Relaxed surfaces of Sc6SbS5 (C2/m)

Miller indices refer to the conventional cell with roughly a = 6.5 Å, b = 11.3 Å, c = 6.6 Å, beta = 109.5°. A slab's termination, or an adsorbate's site, needn't be the most stable one. Unless it was free, the lattice is the bulk crystal's, which may come from another functional.

A (10-1) slab with H added as an adsorbate (1 H, 15 S, 3 Sb and 18 Sc atoms), relaxed in RPBE with the first 23 atoms held:
37
Lattice="7.6338 0 0 0 11.4186 0 0 0 20.6103" pbc="T T F"
Sb 1.901 5.709 5.749
S 5.714 1.877 6.228
S 5.714 9.542 6.228
S 1.869 1.876 6.282
S 1.869 9.543 6.282
Sc 3.762 0 6.372
S 5.687 5.709 6.393
Sc 7.628 0 6.612
Sc 3.858 3.732 6.582
Sc 7.552 3.751 6.584
Sc 3.858 7.686 6.582
Sc 7.552 7.667 6.584
Sb 3.798 0 9.055
S 7.615 0 9.055
Sc 1.75 2.014 9.054
Sc 5.846 2.014 9.057
S 3.798 3.804 9.055
S 7.615 3.886 9.055
Sc 5.724 5.709 9.109
S 7.615 7.533 9.055
S 3.798 7.614 9.055
Sc 1.75 9.405 9.054
Sc 5.846 9.405 9.057
Sc 1.862 5.709 9.001
Sc 7.604 0 11.501
Sc 3.737 3.733 11.531
Sc 0.039 3.774 11.525
Sc 0.039 7.644 11.525
Sc 3.737 7.685 11.531
S 1.913 5.709 11.714
S 1.859 1.901 11.809
S 5.746 1.902 11.769
S 1.859 9.517 11.809
S 5.746 9.517 11.769
Sc 3.842 0 11.964
Sb 5.685 5.709 12.36
H 3.779 0 13.809

A (10-1) slab with H added as an adsorbate (1 H, 15 S, 3 Sb and 18 Sc atoms), relaxed in RPBE with the first 23 atoms held:
37
Lattice="7.6338 0 0 0 11.4186 0 0 0 20.6103" pbc="T T F"
Sb 1.901 5.709 5.749
S 5.714 1.877 6.228
S 5.714 9.542 6.228
S 1.869 1.876 6.282
S 1.869 9.543 6.282
Sc 3.762 0 6.372
S 5.687 5.709 6.393
Sc 7.628 0 6.612
Sc 3.858 3.732 6.582
Sc 7.552 3.751 6.584
Sc 3.858 7.686 6.582
Sc 7.552 7.667 6.584
Sb 3.798 0 9.055
S 7.615 0 9.055
Sc 1.75 2.014 9.054
Sc 5.846 2.014 9.057
S 3.798 3.804 9.055
S 7.615 3.886 9.055
Sc 5.724 5.709 9.109
S 7.615 7.533 9.055
S 3.798 7.614 9.055
Sc 1.75 9.405 9.054
Sc 5.846 9.405 9.057
Sc 1.863 5.722 9.013
Sc 0.055 3.857 11.513
Sc 0.027 7.638 11.532
Sc 3.726 7.709 11.53
Sc 7.604 11.343 11.48
S 1.723 1.881 11.684
S 5.923 1.893 11.659
Sc 3.82 3.466 11.708
S 1.927 5.725 11.724
S 5.695 9.561 11.819
Sc 3.854 0.316 11.88
S 1.873 9.54 11.869
Sb 5.642 5.704 12.36
H 3.832 1.893 13.152

A (10-1) slab with OH added as an adsorbate (1 H, 1 O, 15 S, 3 Sb and 18 Sc atoms), relaxed in RPBE with the first 23 atoms held:
38
Lattice="7.6338 0 0 0 11.4186 0 0 0 20.6103" pbc="T T F"
Sb 1.901 5.709 5.749
S 5.714 1.877 6.228
S 5.714 9.542 6.228
S 1.869 1.876 6.282
S 1.869 9.543 6.282
Sc 3.762 0 6.372
S 5.687 5.709 6.393
Sc 7.628 0 6.612
Sc 3.858 3.732 6.582
Sc 7.552 3.751 6.584
Sc 3.858 7.686 6.582
Sc 7.552 7.667 6.584
Sb 3.798 0 9.055
S 7.615 0 9.055
Sc 1.75 2.014 9.054
Sc 5.846 2.014 9.057
S 3.798 3.804 9.055
S 7.615 3.886 9.055
Sc 5.724 5.709 9.109
S 7.615 7.533 9.055
S 3.798 7.614 9.055
Sc 1.75 9.405 9.054
Sc 5.846 9.405 9.057
Sc 1.859 5.709 9.003
Sc 7.601 0 11.489
Sc 3.738 3.731 11.524
Sc 0.038 3.785 11.522
Sc 0.038 7.634 11.522
Sc 3.738 7.688 11.524
S 1.915 5.709 11.718
S 1.857 1.903 11.801
S 5.747 1.901 11.752
S 1.857 9.515 11.801
S 5.747 9.517 11.752
Sc 3.845 0 12.115
Sb 5.681 5.709 12.377
O 3.831 11.417 13.985
H 3.82 11.407 14.947

A (10-1) slab (15 S, 3 Sb and 18 Sc atoms), relaxed in RPBE with the first 23 atoms held:
36
Lattice="7.6338 0 0 0 11.4186 0 0 0 20.6103" pbc="T T F"
Sb 1.901 5.709 5.749
S 5.714 1.877 6.228
S 5.714 9.542 6.228
S 1.869 1.876 6.282
S 1.869 9.543 6.282
Sc 3.762 0 6.372
S 5.687 5.709 6.393
Sc 7.628 0 6.612
Sc 3.858 3.732 6.582
Sc 7.552 3.751 6.584
Sc 3.858 7.686 6.582
Sc 7.552 7.667 6.584
Sb 3.798 0 9.055
S 7.615 0 9.055
Sc 1.75 2.014 9.054
Sc 5.846 2.014 9.057
S 3.798 3.804 9.055
S 7.615 3.886 9.055
Sc 5.724 5.709 9.109
S 7.615 7.533 9.055
S 3.798 7.614 9.055
Sc 1.75 9.405 9.054
Sc 5.846 9.405 9.057
Sc 1.868 5.709 9.001
Sc 7.601 0 11.496
Sc 3.74 3.735 11.528
Sc 0.039 3.753 11.526
Sc 0.039 7.666 11.526
Sc 3.74 7.684 11.528
Sc 3.833 0 11.734
S 1.907 5.709 11.722
S 5.725 1.876 11.826
S 5.725 9.542 11.826
S 1.882 1.878 11.883
S 1.882 9.54 11.883
Sb 5.695 5.709 12.378

A (131) slab with H added as an adsorbate (1 H, 15 S, 3 Sb and 18 Sc atoms), relaxed in RPBE with the first 23 atoms held:
37
Lattice="8.5309 0 0 3.4444 10.2378 0 0 0 20.599" pbc="T T F"
Sb 11.099 7.662 5.733
S 9.36 2.567 6.221
S 5.963 0.883 6.279
S 4.29 4.235 6.291
S 6.011 9.391 6.255
Sc 3.434 1.707 6.367
S 7.674 5.931 6.359
Sc 8.531 0.08 6.542
Sc 6.806 3.401 6.646
Sc 10.193 5.035 6.582
Sc 5.208 6.772 6.582
Sc 8.476 8.552 6.58
Sb 3.399 1.699 9.049
Sc 9.193 2.594 9.048
S 5.121 6.817 9.049
S 8.556 8.517 9.048
Sc 5.935 9.216 9.036
S 3.485 10.206 8.998
Sc 6.136 0.803 9.051
S 6.758 3.429 9.101
Sc 4.308 4.419 9.063
S 10.218 5.118 9.051
Sc 7.661 5.959 9.116
Sc 2.597 7.678 8.979
Sc 1.776 5.094 11.526
Sc 5.034 6.861 11.515
Sc 8.574 8.6 11.525
Sc 3.451 10.222 11.454
Sc 6.784 3.321 11.563
S 11.097 7.702 11.722
S 6.007 0.816 11.803
S 9.337 2.527 11.761
S 4.239 4.277 11.789
S 5.954 9.372 11.753
Sc 3.351 1.691 11.953
Sb 7.674 5.972 12.338
H 3.43 1.676 13.797

A (131) slab with H added as an adsorbate (1 H, 15 S, 3 Sb and 18 Sc atoms), relaxed in RPBE with the first 23 atoms held:
37
Lattice="8.5309 0 0 3.4444 10.2378 0 0 0 20.599" pbc="T T F"
Sb 11.099 7.662 5.733
S 9.36 2.567 6.221
S 5.963 0.883 6.279
S 4.29 4.235 6.291
S 6.011 9.391 6.255
Sc 3.434 1.707 6.367
S 7.674 5.931 6.359
Sc 8.531 0.08 6.542
Sc 6.806 3.401 6.646
Sc 10.193 5.035 6.582
Sc 5.208 6.772 6.582
Sc 8.476 8.552 6.58
Sb 3.399 1.699 9.049
Sc 9.193 2.594 9.048
S 5.121 6.817 9.049
S 8.556 8.517 9.048
Sc 5.935 9.216 9.036
S 3.485 10.206 8.998
Sc 6.136 0.803 9.051
S 6.758 3.429 9.101
Sc 4.308 4.419 9.063
S 10.218 5.118 9.051
Sc 7.661 5.959 9.116
Sc 2.597 7.678 8.974
Sc 3.53 10.229 11.439
Sc 10.229 5.092 11.511
Sc 5.041 6.918 11.509
Sc 8.548 8.514 11.512
S 6.095 0.649 11.681
Sc 6.537 3.247 11.723
S 4.149 4.439 11.684
S 11.099 7.708 11.717
S 0.859 2.517 11.782
S 6.029 9.447 11.807
Sc 3.685 1.825 11.863
Sb 7.614 5.914 12.385
H 5.105 2.533 13.125

A (131) slab with OH added as an adsorbate (1 H, 1 O, 15 S, 3 Sb and 18 Sc atoms), relaxed in RPBE with the first 23 atoms held:
38
Lattice="8.5309 0 0 3.4444 10.2378 0 0 0 20.599" pbc="T T F"
Sb 11.099 7.662 5.733
S 9.36 2.567 6.221
S 5.963 0.883 6.279
S 4.29 4.235 6.291
S 6.011 9.391 6.255
Sc 3.434 1.707 6.367
S 7.674 5.931 6.359
Sc 8.531 0.08 6.542
Sc 6.806 3.401 6.646
Sc 10.193 5.035 6.582
Sc 5.208 6.772 6.582
Sc 8.476 8.552 6.58
Sb 3.399 1.699 9.049
Sc 9.193 2.594 9.048
S 5.121 6.817 9.049
S 8.556 8.517 9.048
Sc 5.935 9.216 9.036
S 3.485 10.206 8.998
Sc 6.136 0.803 9.051
S 6.758 3.429 9.101
Sc 4.308 4.419 9.063
S 10.218 5.118 9.051
Sc 7.661 5.959 9.116
Sc 2.6 7.677 8.982
Sc 3.461 10.221 11.446
Sc 1.778 5.099 11.518
Sc 5.037 6.863 11.511
Sc 8.574 8.598 11.518
Sc 6.783 3.326 11.555
S 9.336 2.528 11.741
S 11.101 7.704 11.727
S 5.958 9.373 11.737
S 6.012 0.816 11.796
S 4.239 4.28 11.776
Sc 3.347 1.694 12.093
Sb 7.676 5.973 12.354
O 3.378 1.687 13.963
H 3.437 1.724 14.923

A (131) slab (15 S, 3 Sb and 18 Sc atoms), relaxed in RPBE with the first 23 atoms held:
36
Lattice="8.5309 0 0 3.4444 10.2378 0 0 0 20.599" pbc="T T F"
Sb 11.099 7.662 5.733
S 9.36 2.567 6.221
S 5.963 0.883 6.279
S 4.29 4.235 6.291
S 6.011 9.391 6.255
Sc 3.434 1.707 6.367
S 7.674 5.931 6.359
Sc 8.531 0.08 6.542
Sc 6.806 3.401 6.646
Sc 10.193 5.035 6.582
Sc 5.208 6.772 6.582
Sc 8.476 8.552 6.58
Sb 3.399 1.699 9.049
Sc 9.193 2.594 9.048
S 5.121 6.817 9.049
S 8.556 8.517 9.048
Sc 5.935 9.216 9.036
S 3.485 10.206 8.998
Sc 6.136 0.803 9.051
S 6.758 3.429 9.101
Sc 4.308 4.419 9.063
S 10.218 5.118 9.051
Sc 7.661 5.959 9.116
Sc 2.584 7.677 8.984
Sc 1.765 5.087 11.521
Sc 5.037 6.862 11.518
Sc 8.585 8.597 11.518
Sc 11.963 10.235 11.451
Sc 6.799 3.315 11.556
Sc 3.359 1.691 11.732
S 11.101 7.702 11.743
S 9.367 2.516 11.817
S 4.23 4.241 11.837
S 5.953 9.402 11.8
S 5.964 0.83 11.876
Sb 7.672 5.974 12.37

A (10-1) slab with N added as an adsorbate (1 N, 15 S, 3 Sb and 18 Sc atoms), relaxed in RPBE with the first 23 atoms held:
37
Lattice="7.6338 0 0 0 11.4186 0 0 0 20.6103" pbc="T T F"
Sb 1.901 5.709 5.749
S 5.714 1.877 6.228
S 5.714 9.542 6.228
S 1.869 1.876 6.282
S 1.869 9.543 6.282
Sc 3.762 0 6.372
S 5.687 5.709 6.393
Sc 7.628 0 6.612
Sc 3.858 3.732 6.582
Sc 7.552 3.751 6.584
Sc 3.858 7.686 6.582
Sc 7.552 7.667 6.584
Sb 3.798 0 9.055
S 7.615 0 9.055
Sc 1.75 2.014 9.054
Sc 5.846 2.014 9.057
S 3.798 3.804 9.055
S 7.615 3.886 9.055
Sc 5.724 5.709 9.109
S 7.615 7.533 9.055
S 3.798 7.614 9.055
Sc 1.75 9.405 9.054
Sc 5.846 9.405 9.057
Sc 1.86 5.712 9.015
Sc 0.081 3.875 11.52
Sc 3.701 7.612 11.54
Sc 7.613 7.58 11.549
Sc 0.016 11.322 11.492
S 5.945 1.845 11.634
S 1.808 1.916 11.682
S 1.848 5.788 11.71
S 5.739 9.476 11.807
S 1.859 9.474 11.85
Sc 3.857 11.393 12.201
Sb 5.581 5.601 12.34
Sc 3.974 2.836 12.977
N 3.918 1.13 13.714

A (10-1) slab with N added as an adsorbate (1 N, 15 S, 3 Sb and 18 Sc atoms), relaxed in RPBE with the first 23 atoms held:
37
Lattice="7.6338 0 0 0 11.4186 0 0 0 20.6103" pbc="T T F"
Sb 1.901 5.709 5.749
S 5.714 1.877 6.228
S 5.714 9.542 6.228
S 1.869 1.876 6.282
S 1.869 9.543 6.282
Sc 3.762 0 6.372
S 5.687 5.709 6.393
Sc 7.628 0 6.612
Sc 3.858 3.732 6.582
Sc 7.552 3.751 6.584
Sc 3.858 7.686 6.582
Sc 7.552 7.667 6.584
Sb 3.798 0 9.055
S 7.615 0 9.055
Sc 1.75 2.014 9.054
Sc 5.846 2.014 9.057
S 3.798 3.804 9.055
S 7.615 3.886 9.055
Sc 5.724 5.709 9.109
S 7.615 7.533 9.055
S 3.798 7.614 9.055
Sc 1.75 9.405 9.054
Sc 5.846 9.405 9.057
Sc 1.879 5.709 8.925
Sc 7.577 0 11.506
Sc 3.751 3.522 11.498
S 2.179 5.709 11.515
Sc 3.751 7.896 11.498
Sc 3.805 0 11.744
Sc 0.032 4.092 11.719
Sc 0.032 7.328 11.718
S 5.738 1.868 11.826
S 5.738 9.55 11.826
S 1.804 1.883 11.862
S 1.804 9.536 11.862
Sb 5.223 5.709 12.639
N 7.316 5.71 12.852

A (131) slab with N added as an adsorbate (1 N, 15 S, 3 Sb and 18 Sc atoms), relaxed in RPBE with the first 23 atoms held:
37
Lattice="8.5309 0 0 3.4444 10.2378 0 0 0 20.599" pbc="T T F"
Sb 11.099 7.662 5.733
S 9.36 2.567 6.221
S 5.963 0.883 6.279
S 4.29 4.235 6.291
S 6.011 9.391 6.255
Sc 3.434 1.707 6.367
S 7.674 5.931 6.359
Sc 8.531 0.08 6.542
Sc 6.806 3.401 6.646
Sc 10.193 5.035 6.582
Sc 5.208 6.772 6.582
Sc 8.476 8.552 6.58
Sb 3.399 1.699 9.049
Sc 9.193 2.594 9.048
S 5.121 6.817 9.049
S 8.556 8.517 9.048
Sc 5.935 9.216 9.036
S 3.485 10.206 8.998
Sc 6.136 0.803 9.051
S 6.758 3.429 9.101
Sc 4.308 4.419 9.063
S 10.218 5.118 9.051
Sc 7.661 5.959 9.116
Sc 2.591 7.676 8.971
Sc 3.508 10.214 11.439
Sc 10.194 5.066 11.528
Sc 5.027 6.895 11.508
Sc 8.526 8.494 11.536
S 4.128 4.426 11.65
S 6.099 0.696 11.672
S 11.073 7.695 11.698
S 0.85 2.481 11.784
S 5.983 9.363 11.799
Sc 3.371 1.696 12.171
Sb 7.575 5.85 12.342
Sc 5.952 3.053 12.911
N 4.449 2.259 13.651

A (131) slab with N added as an adsorbate (1 N, 15 S, 3 Sb and 18 Sc atoms), relaxed in RPBE with the first 23 atoms held:
37
Lattice="8.5309 0 0 3.4444 10.2378 0 0 0 20.599" pbc="T T F"
Sb 11.099 7.662 5.733
S 9.36 2.567 6.221
S 5.963 0.883 6.279
S 4.29 4.235 6.291
S 6.011 9.391 6.255
Sc 3.434 1.707 6.367
S 7.674 5.931 6.359
Sc 8.531 0.08 6.542
Sc 6.806 3.401 6.646
Sc 10.193 5.035 6.582
Sc 5.208 6.772 6.582
Sc 8.476 8.552 6.58
Sb 3.399 1.699 9.049
Sc 9.193 2.594 9.048
S 5.121 6.817 9.049
S 8.556 8.517 9.048
Sc 5.935 9.216 9.036
S 3.485 10.206 8.998
Sc 6.136 0.803 9.051
S 6.758 3.429 9.101
Sc 4.308 4.419 9.063
S 10.218 5.118 9.051
Sc 7.661 5.959 9.116
Sc 11.105 7.682 8.97
Sc 3.461 10.137 11.439
Sc 4.87 6.808 11.497
Sc 8.688 8.74 11.494
Sc 3.455 1.65 11.726
S 0.949 2.291 11.671
Sc 7.068 3.532 11.735
Sc 9.998 4.973 11.701
S 11.031 7.677 11.75
S 4.163 4.247 11.823
S 5.994 9.362 11.764
S 6.056 0.929 11.864
Sb 7.459 6.42 12.636
N 8.4 4.558 12.853

A (131) slab (20 S, 4 Sb and 24 Sc atoms), relaxed in r2SCAN:
48
Lattice="8.4391 0 0 3.4096 10.1132 0 0 0 23.196" pbc="T T F"
Sb 10.983 7.574 7.058
S 7.6 5.847 7.438
S 9.264 2.512 7.514
S 5.931 9.282 7.54
S 5.902 0.858 7.605
S 4.235 4.171 7.551
Sc 3.38 1.675 7.669
Sc 10.072 4.955 7.815
Sc 5.183 6.692 7.813
Sc 8.356 8.419 7.83
Sc 8.461 0.075 7.854
Sc 6.756 3.373 7.871
Sc 7.551 5.884 10.047
Sc 9.122 2.572 10.234
Sc 4.283 4.34 10.22
Sc 2.562 7.566 10.225
Sc 5.877 9.094 10.22
Sc 6.05 0.804 10.307
Sb 3.358 1.666 10.348
S 10.122 5.053 10.306
S 5.045 6.729 10.303
S 8.474 8.416 10.315
S 6.703 3.374 10.352
S 3.442 10.08 10.351
S 4.272 4.188 12.844
Sb 7.617 5.897 12.848
S 10.942 7.596 12.845
S 5.93 0.834 12.893
S 0.853 2.51 12.89
Sc 4.925 6.759 12.889
S 5.911 9.26 12.881
Sc 6.692 3.222 12.976
Sc 1.853 4.99 12.962
Sc 8.508 8.582 12.976
Sc 11.822 10.11 12.971
Sc 3.424 1.679 13.149
Sc 4.219 4.19 15.325
Sc 10.953 7.488 15.342
Sc 5.792 0.871 15.383
Sc 0.903 2.608 15.381
Sc 6.028 9.256 15.366
Sc 7.595 5.888 15.527
S 6.74 3.391 15.645
S 5.073 6.704 15.591
S 1.711 5.051 15.682
S 8.454 8.394 15.656
S 3.375 1.715 15.758
Sb 11.841 10.102 16.138

A (10-1) slab (20 S, 4 Sb and 24 Sc atoms), relaxed in r2SCAN:
48
Lattice="7.5458 0 0 0 11.3 0 0 0 23.1979" pbc="T T F"
Sb 1.876 5.65 7.038
S 5.644 1.84 7.505
S 5.622 5.65 7.491
S 5.644 9.459 7.505
S 1.841 1.855 7.595
S 1.841 9.445 7.595
Sc 3.731 0 7.66
Sc 3.831 3.698 7.824
Sc 7.439 3.703 7.818
Sc 3.831 7.602 7.824
Sc 7.439 7.597 7.818
Sc 7.516 0 7.905
Sc 5.674 5.65 10.068
Sc 5.761 2.018 10.234
Sc 1.84 5.65 10.189
Sc 5.761 9.282 10.234
Sb 3.768 0 10.332
Sc 1.73 1.973 10.299
S 3.734 3.764 10.312
S 7.54 3.838 10.307
S 3.734 7.536 10.312
S 7.54 7.462 10.307
Sc 1.73 9.327 10.299
S 7.5 0 10.381
S 1.867 5.65 12.817
S 1.826 1.812 12.891
S 5.633 1.886 12.886
Sc 0.091 3.677 12.899
Sb 5.599 5.65 12.866
Sc 0.091 7.623 12.899
S 5.633 9.414 12.886
S 1.826 9.488 12.891
Sc 7.527 0 13.009
Sc 3.605 3.632 12.964
Sc 3.605 7.668 12.964
Sc 3.692 0 13.13
Sc 1.851 5.65 15.292
Sc 1.928 1.947 15.38
Sc 5.535 1.952 15.374
Sc 5.535 9.348 15.374
Sc 1.928 9.353 15.38
Sc 5.636 5.65 15.538
S 7.526 3.795 15.603
S 7.526 7.505 15.603
S 3.744 0 15.707
S 3.723 3.81 15.693
S 3.723 7.49 15.693
Sb 7.49 0 16.16
